Relaxed crystal structures

Ta2PtSe7 (C2/m), relaxed in r2SCAN+rVV10:
{"group": "C2/m", "cell": {"a": 14.217, "b": 3.547, "c": 18.822, "beta": 109.31}, "sites": [["Pt", "4i", 0.1899, 0, 0.2093], ["Ta", "4i", 0.2688, 0, 0.908], ["Ta", "4i", 0.3478, 0, 0.6016], ["Se", "4i", 0.0272, 0, 0.4187], ["Se", "4i", 0.0694, 0, 0.2934], ["Se", "4i", 0.1421, 0, 0.9891], ["Se", "4i", 0.2336, 0, 0.6955], ["Se", "4i", 0.2982, 0, 0.4475], ["Se", "4i", 0.3499, 0, 0.1706], ["Se", "4i", 0.4218, 0, 0.8717]]}

Ba3PtSe (P3m1), relaxed in r2SCAN+rVV10:
{"group": "P3m1", "cell": {"a": 4.59, "c": 11.357}, "sites": [["Ba", "1a", 0, 0, 0.168], ["Pt", "1c", "2/3", "1/3", 0.3112], ["Ba", "1b", "1/3", "2/3", 0.4696], ["Se", "1a", 0, 0, 0.6568], ["Ba", "1c", "2/3", "1/3", 0.8116]]}

Ba4Pt2Se (R-3m), relaxed in r2SCAN+rVV10:
{"group": "R-3m", "cell": {"a": 4.553, "c": 44.982}, "sites": [["Se", "3a", 0, 0, 0], ["Ba", "6c", 0, 0, 0.3767], ["Pt", "6c", 0, 0, 0.2469], ["Ba", "6c", 0, 0, 0.1217]]}

TlPt2Se3 (P-3m1), relaxed in r2SCAN+rVV10:
{"group": "P-3m1", "cell": {"a": 7.442, "c": 5.759}, "sites": [["Pt", "1a", 0, 0, 0], ["Pt", "3e", 0.5, 0, 0], ["Tl", "2d", "1/3", "2/3", 0.3492], ["Se", "6i", 0.8308, 0.1692, 0.219]]}

Ba6Pt2Se (C2/m), relaxed in r2SCAN+rVV10:
{"group": "C2/m", "cell": {"a": 8.03, "b": 13.854, "c": 7.99, "beta": 109.92}, "sites": [["Se", "2b", 0, 0.5, 0], ["Pt", "4g", 0, 0.1673, 0], ["Ba", "4i", 0.2325, 0, 0.2264], ["Ba", "8j", 0.2488, 0.3279, 0.2281]]}

Ra4Pt2Se (R-3m), relaxed in r2SCAN+rVV10:
{"group": "R-3m", "cell": {"a": 4.673, "c": 45.863}, "sites": [["Se", "3a", 0, 0, 0], ["Ra", "6c", 0, 0, 0.3773], ["Pt", "6c", 0, 0, 0.2464], ["Ra", "6c", 0, 0, 0.1224]]}

PtTl6Se2 (R-3), relaxed in r2SCAN+rVV10:
{"group": "R-3", "cell": {"a": 7.292, "c": 17.03}, "sites": [["Pt", "3a", 0, 0, 0], ["Se", "6c", 0, 0, 0.3245], ["Tl", "18f", 0.2987, -0.0225, 0.0954]]}

Tl2Se (P-3m1), relaxed in r2SCAN+rVV10:
{"group": "P-3m1", "cell": {"a": 4.449, "c": 5.509}, "sites": [["Tl", "2d", "1/3", "2/3", 0.2923], ["Se", "1a", 0, 0, 0]]}

Pt3Bi5Se (P31m), relaxed in r2SCAN+D4:
{"group": "P31m", "cell": {"a": 6.685, "c": 5.893}, "sites": [["Pt", "3c", 0.2721, 0, 0], ["Bi", "2b", "1/3", "2/3", 0.2224], ["Bi", "3c", 0.6103, 0, 0.7185], ["Se", "1a", 0, 0, 0.2925]]}

Pt3Te5Se (P31m), relaxed in r2SCAN+rVV10:
{"group": "P31m", "cell": {"a": 6.921, "c": 5.263}, "sites": [["Pt", "3c", 0.3299, 0, 0], ["Te", "2b", "1/3", "2/3", 0.2613], ["Te", "3c", 0.6638, 0, 0.7397], ["Se", "1a", 0, 0, 0.2351]]}

Ra6Pt2Se (C2/m), relaxed in r2SCAN:
{"group": "C2/m", "cell": {"a": 8.314, "b": 14.351, "c": 8.305, "beta": 109.98}, "sites": [["Se", "2b", 0, 0.5, 0], ["Pt", "4g", 0, 0.167, 0], ["Ra", "4i", 0.2312, 0, 0.225], ["Ra", "8j", 0.2497, 0.3273, 0.2256]]}

PtSn2Se2 (Pca21), relaxed in r2SCAN+rVV10:
{"group": "Pca2_1", "cell": {"a": 6.311, "b": 12.641, "c": 6.258}, "sites": [["Pt", "4a", -0.0034, 0.1269, 0.5], ["Sn", "4a", 0.3756, 0.0648, 0.3783], ["Se", "4a", 0.6212, 0.1822, 0.6259], ["Se", "4a", 0.0809, 0.3244, 0.5952], ["Sn", "4a", 0.4836, 0.3822, 0.5146]]}

Pb2PtSe2 (P1), relaxed in r2SCAN:
{"group": "P1", "cell": {"a": 6.482, "b": 12.611, "c": 6.47, "alpha": 92.23, "beta": 90.01, "gamma": 91.17}, "sites": [["Pt", "1a", 0.017, 0.133, 0.52], ["Pt", "1a", 1.0352, 0.8663, 0.9996], ["Pt", "1a", 0.5067, 0.8664, 0.4995], ["Pt", "1a", 0.546, 0.1329, 0.0201], ["Pb", "1a", 0.3967, 0.0681, 0.388], ["Pb", "1a", 0.6558, 0.9315, 0.8771], ["Pb", "1a", 0.8912, 0.9315, 0.377], ["Pb", "1a", 0.1611, 0.0681, 0.8879], ["Se", "1a", 0.6598, 0.1813, 0.6605], ["Se", "1a", 0.3931, 0.818, 0.1329], ["Se", "1a", 0.1453, 0.8181, 0.6328], ["Se", "1a", 0.907, 0.1813, 0.1602], ["Se", "1a", 0.1098, 0.3344, 0.6233], ["Se", "1a", 0.9418, 0.6659, 0.0759], ["Se", "1a", 0.5863, 0.6663, 0.5754], ["Se", "1a", 0.4673, 0.3341, 0.1229], ["Pb", "1a", 0.5259, 0.3883, 0.5518], ["Pb", "1a", 0.5268, 0.611, 1.0016], ["Pb", "1a", 0.9986, 0.6111, 0.5024], ["Pb", "1a", 0.0537, 0.3883, 0.0527]]}

PtSn2Se2 (P21/c), no spin, relaxed in r2SCAN+rVV10:
{"group": "P2_1/a", "cell": {"a": 6.325, "b": 24.394, "c": 6.279, "beta": 90.17}, "sites": [["Pt", "4e", 0.8322, 0.8157, 0.0661], ["Pt", "4e", 0.3405, 0.8154, 0.5666], ["Sn", "4e", 0.2118, 0.784, 0.945], ["Sn", "4e", 0.9618, 0.7835, 0.4434], ["Se", "4e", 0.458, 0.8442, 0.1941], ["Se", "4e", 0.7149, 0.8433, 0.6927], ["Se", "4e", 0.9128, 0.9191, 0.1595], ["Se", "4e", 0.257, 0.9175, 0.6633], ["Sn", "4e", 0.3162, 0.9491, 0.0827], ["Sn", "4e", 0.8545, 0.946, 0.5787]]}

Bi2PtSe2 (P1), relaxed in r2SCAN:
{"group": "P1", "cell": {"a": 6.482, "b": 12.603, "c": 6.66, "alpha": 94.14, "beta": 89.24, "gamma": 92.09}, "sites": [["Pt", "1a", 0.017, 0.133, 0.52], ["Pt", "1a", 0.0172, 0.8689, -0.0092], ["Pt", "1a", 0.4954, 0.8693, 0.4851], ["Pt", "1a", 0.5333, 0.1337, 0.0127], ["Bi", "1a", 0.4018, 0.073, 0.3868], ["Bi", "1a", 0.6257, 0.9245, 0.8786], ["Bi", "1a", 0.8901, 0.9295, 0.3758], ["Bi", "1a", 0.143, 0.0695, 0.8869], ["Se", "1a", 0.659, 0.1829, 0.6633], ["Se", "1a", 0.3654, 0.8088, 0.1202], ["Se", "1a", 0.1341, 0.8215, 0.6278], ["Se", "1a", 0.8977, 0.1895, 0.1588], ["Se", "1a", 0.1231, 0.3345, 0.6071], ["Se", "1a", 0.9158, 0.6509, -0.0179], ["Se", "1a", 0.576, 0.6691, 0.4975], ["Se", "1a", 0.4442, 0.3378, 0.0988], ["Bi", "1a", 0.732, 0.4022, 0.4897], ["Bi", "1a", 0.5558, 0.5467, -0.1557], ["Bi", "1a", 0.9668, 0.6177, 0.3829], ["Bi", "1a", 0.0555, 0.3828, 0.0118]]}

Sn12Ta5Se22 (P1), relaxed in r2SCAN+rVV10:
{"group": "P1", "cell": {"a": 9.29, "b": 5.985, "c": 18.439, "alpha": 94.53, "beta": 91.86, "gamma": 108.17}, "sites": [["Ta", "1a", 0, 0, 0], ["Ta", "1a", 0.1964, 0.5892, -0.0002], ["Ta", "1a", 0.3926, 0.1988, 0.0002], ["Ta", "1a", 0.5955, 0.7914, 0.0007], ["Ta", "1a", 0.7977, 0.395, 0.0008], ["Se", "1a", 1.0084, 0.3572, 0.0909], ["Se", "1a", 0.2081, 0.9536, 0.0895], ["Se", "1a", 0.4074, 0.5576, 0.0913], ["Se", "1a", 0.607, 0.1573, 0.0892], ["Se", "1a", 0.8088, 0.7589, 0.0897], ["Se", "1a", -0.0154, 0.3023, 0.9095], ["Se", "1a", 0.1863, 0.9009, 0.9105], ["Se", "1a", 0.3851, 0.5029, 0.9093], ["Se", "1a", 0.5854, 0.1028, 0.9117], ["Se", "1a", 0.786, 0.7035, 0.9115], ["Sn", "1a", 0.9021, 0.0714, 0.2577], ["Sn", "1a", 0.2362, 0.736, 0.2573], ["Sn", "1a", 0.5704, 0.4074, 0.2582], ["Sn", "1a", 0.1581, 0.1358, 0.7437], ["Sn", "1a", 0.4907, 0.7993, 0.7435], ["Sn", "1a", 0.8244, 0.4628, 0.7425], ["Se", "1a", 0.9108, 0.6051, 0.2724], ["Se", "1a", 0.2451, 0.2691, 0.2718], ["Se", "1a", 0.5788, 0.9399, 0.2723], ["Se", "1a", 0.1485, 0.5986, 0.7275], ["Se", "1a", 0.482, 0.2635, 0.7284], ["Se", "1a", 0.8155, 0.9298, 0.7292], ["Se", "1a", 0.9288, 0.1467, 0.4075], ["Se", "1a", 0.2623, 0.813, 0.4071], ["Se", "1a", 0.5955, 0.4803, 0.408], ["Se", "1a", 0.1314, 0.0545, 0.594], ["Se", "1a", 0.4651, 0.7217, 0.5934], ["Se", "1a", 0.7979, 0.388, 0.5927], ["Sn", "1a", 0.9183, 0.6152, 0.4204], ["Sn", "1a", 0.2518, 0.2809, 0.4199], ["Sn", "1a", 0.5851, 0.9494, 0.4203], ["Sn", "1a", 0.1424, 0.587, 0.5797], ["Sn", "1a", 0.4752, 0.2532, 0.5804], ["Sn", "1a", 0.8089, 0.9192, 0.5811]]}

Pt2Sn12Ta5Se22 (P1), no spin, relaxed in r2SCAN+rVV10:
{"group": "P1", "cell": {"a": 9.437, "b": 6.088, "c": 18.716, "alpha": 95.55, "beta": 94.27, "gamma": 109.72}, "sites": [["Pt", "1a", 0.4262, 0.9514, 0.2006], ["Pt", "1a", 1.0281, 0.6807, 0.8126], ["Ta", "1a", 0.0919, 0.0217, 0.0046], ["Ta", "1a", 0.2954, 0.5892, 0.0018], ["Ta", "1a", 0.497, 0.2169, -0.0027], ["Ta", "1a", 0.6938, 0.8135, -0.0002], ["Ta", "1a", 0.892, 0.3946, 0.0027], ["Se", "1a", 0.1133, 0.386, 0.093], ["Se", "1a", 0.3179, 0.9778, 0.083], ["Se", "1a", 0.5215, 0.5771, 0.0896], ["Se", "1a", 0.7091, 0.1736, 0.0892], ["Se", "1a", 0.9122, 0.7755, 0.0882], ["Se", "1a", 1.0719, 0.3014, 0.9135], ["Se", "1a", 0.2634, 0.8867, 0.915], ["Se", "1a", 0.4725, 0.5095, 0.9108], ["Se", "1a", 0.6731, 0.1064, 0.9108], ["Se", "1a", 0.8819, 0.7016, 0.9159], ["Sn", "1a", 0.8736, 0.0485, 0.2536], ["Sn", "1a", 0.1832, 0.7128, 0.2556], ["Sn", "1a", 0.5263, 0.3923, 0.2577], ["Sn", "1a", 0.1299, 0.1111, 0.757], ["Sn", "1a", 0.4907, 0.7818, 0.7579], ["Sn", "1a", 0.7958, 0.409, 0.729], ["Se", "1a", 0.8681, 0.5708, 0.2688], ["Se", "1a", 0.2165, 0.2944, 0.2806], ["Se", "1a", 0.5782, 0.8714, 0.2943], ["Se", "1a", 0.1748, 0.5812, 0.7216], ["Se", "1a", 0.5029, 0.2779, 0.7338], ["Se", "1a", 0.8205, 0.9891, 0.7243], ["Se", "1a", 0.9163, 0.1389, 0.4046], ["Se", "1a", 0.2433, 0.8407, 0.4053], ["Se", "1a", 0.5814, 0.4346, 0.408], ["Se", "1a", 0.1314, 0.0545, 0.6049], ["Se", "1a", 0.4634, 0.7143, 0.6057], ["Se", "1a", 0.8001, 0.4302, 0.5908], ["Sn", "1a", 0.8953, 0.5941, 0.4143], ["Sn", "1a", 0.227, 0.3006, 0.4253], ["Sn", "1a", 0.5506, 0.9941, 0.4366], ["Sn", "1a", 0.1133, 0.5997, 0.5724], ["Sn", "1a", 0.4338, 0.2423, 0.5852], ["Sn", "1a", 0.765, 0.8849, 0.5729]]}

Pt3Sn4Se4 (P1), relaxed in r2SCAN+rVV10:
{"group": "P1", "cell": {"a": 6.306, "b": 24.959, "c": 6.27, "alpha": 93.26, "beta": 90.09, "gamma": 93.34}, "sites": [["Pt", "1a", 0.054, 0.3166, 0.56], ["Pt", "1a", 0.5612, 0.3169, 0.0616], ["Pt", "1a", -0.0025, 0.0633, 0.5033], ["Pt", "1a", 0.4998, 0.0633, 0.0034], ["Pt", "1a", 0.9377, 0.8097, 0.4451], ["Pt", "1a", 0.4421, 0.8097, 0.9453], ["Pt", "1a", 0.0296, 0.1878, 0.0309], ["Pt", "1a", 0.5252, 0.1877, 0.5309], ["Pt", "1a", 0.9699, 0.934, 0.974], ["Pt", "1a", 0.4676, 0.934, 0.4738], ["Pt", "1a", 0.9136, 0.6805, 0.9167], ["Pt", "1a", 0.4068, 0.6807, 0.4163], ["Sn", "1a", 0.4246, 0.2846, 0.4303], ["Sn", "1a", 0.1737, 0.2852, 0.932], ["Sn", "1a", 0.3699, 0.031, 0.3759], ["Sn", "1a", 0.1122, 0.031, 0.876], ["Sn", "1a", 0.3112, 0.778, 0.3185], ["Sn", "1a", 0.0539, 0.7778, 0.8183], ["Sn", "1a", 0.656, 0.2196, 0.9189], ["Sn", "1a", 0.9133, 0.2195, 0.4181], ["Sn", "1a", 0.5973, 0.9664, 0.8612], ["Sn", "1a", 0.855, 0.9664, 0.3611], ["Sn", "1a", 0.5421, 0.7126, 0.8013], ["Sn", "1a", 0.7931, 0.7125, 0.3013], ["Sn", "1a", 0.5653, 0.444, 0.6065], ["Sn", "1a", 0.1128, 0.4485, 0.0968], ["Sn", "1a", 0.4086, 0.5521, 0.8988], ["Sn", "1a", 0.8639, 0.5504, 0.408], ["Se", "1a", 0.6845, 0.3437, 0.6934], ["Se", "1a", 0.944, 0.3451, 0.1928], ["Se", "1a", 0.6284, 0.093, 0.6318], ["Se", "1a", 0.8829, 0.093, 0.1317], ["Se", "1a", 0.5701, 0.8395, 0.5746], ["Se", "1a", 0.824, 0.8394, 0.0744], ["Se", "1a", 0.3975, 0.158, 0.1467], ["Se", "1a", 0.1436, 0.1579, 0.6467], ["Se", "1a", 0.3393, 0.9044, 0.0888], ["Se", "1a", 0.0847, 0.9044, 0.589], ["Se", "1a", 0.2837, 0.6529, 0.0361], ["Se", "1a", 0.0247, 0.6532, 0.5369], ["Se", "1a", 0.1561, 0.4171, 0.6733], ["Se", "1a", 0.5081, 0.4186, 0.1788], ["Se", "1a", 0.813, 0.5795, -0.0099], ["Se", "1a", 0.4638, 0.5801, 0.4862]]}

Pt3Sn4Se4 (P1), relaxed in r2SCAN:
{"group": "P1", "cell": {"a": 6.336, "b": 25.197, "c": 6.298, "alpha": 93.23, "beta": 90.07, "gamma": 93.3}, "sites": [["Pt", "1a", 0.054, 0.315, 0.56], ["Pt", "1a", 0.5601, 0.3153, 0.0612], ["Pt", "1a", 0.9983, 0.0631, 0.5039], ["Pt", "1a", 0.4996, 0.0631, 0.004], ["Pt", "1a", 0.9394, 0.8109, 0.4465], ["Pt", "1a", 0.4427, 0.8109, 0.9466], ["Pt", "1a", 0.0291, 0.1872, 0.0313], ["Pt", "1a", 0.5257, 0.1872, 0.5313], ["Pt", "1a", 0.9702, 0.935, 0.9751], ["Pt", "1a", 0.4689, 0.935, 0.475], ["Pt", "1a", 0.9147, 0.6829, 0.9184], ["Pt", "1a", 0.4089, 0.683, 0.418], ["Sn", "1a", 0.425, 0.2835, 0.4307], ["Sn", "1a", 0.1731, 0.2839, 0.932], ["Sn", "1a", 0.3708, 0.0313, 0.3769], ["Sn", "1a", 0.1124, 0.0313, 0.8769], ["Sn", "1a", 0.3128, 0.7796, 0.32], ["Sn", "1a", 0.0548, 0.7795, 0.8199], ["Sn", "1a", 0.6556, 0.2186, 0.9191], ["Sn", "1a", 0.9136, 0.2185, 0.4186], ["Sn", "1a", 0.5976, 0.9669, 0.8623], ["Sn", "1a", 0.856, 0.9669, 0.3623], ["Sn", "1a", 0.5429, 0.7144, 0.8032], ["Sn", "1a", 0.7949, 0.7144, 0.303], ["Sn", "1a", 0.5623, 0.4422, 0.6046], ["Sn", "1a", 0.1123, 0.4455, 0.0968], ["Sn", "1a", 0.4108, 0.5547, 0.8998], ["Sn", "1a", 0.8634, 0.5539, 0.4073], ["Se", "1a", 0.6838, 0.3424, 0.6931], ["Se", "1a", 0.9434, 0.3433, 0.1926], ["Se", "1a", 0.6286, 0.0927, 0.6322], ["Se", "1a", 0.8831, 0.0927, 0.1321], ["Se", "1a", 0.571, 0.8406, 0.5755], ["Se", "1a", 0.825, 0.8406, 0.0754], ["Se", "1a", 0.3977, 0.1575, 0.1468], ["Se", "1a", 0.1436, 0.1575, 0.6469], ["Se", "1a", 0.3402, 0.9054, 0.0898], ["Se", "1a", 0.0855, 0.9054, 0.5899], ["Se", "1a", 0.2853, 0.6551, 0.0378], ["Se", "1a", 0.0262, 0.6556, 0.5384], ["Se", "1a", 0.1566, 0.4149, 0.6751], ["Se", "1a", 0.5053, 0.4162, 0.1792], ["Se", "1a", 0.8131, 0.5826, 0.9926], ["Se", "1a", 0.4668, 0.583, 0.4898]]}
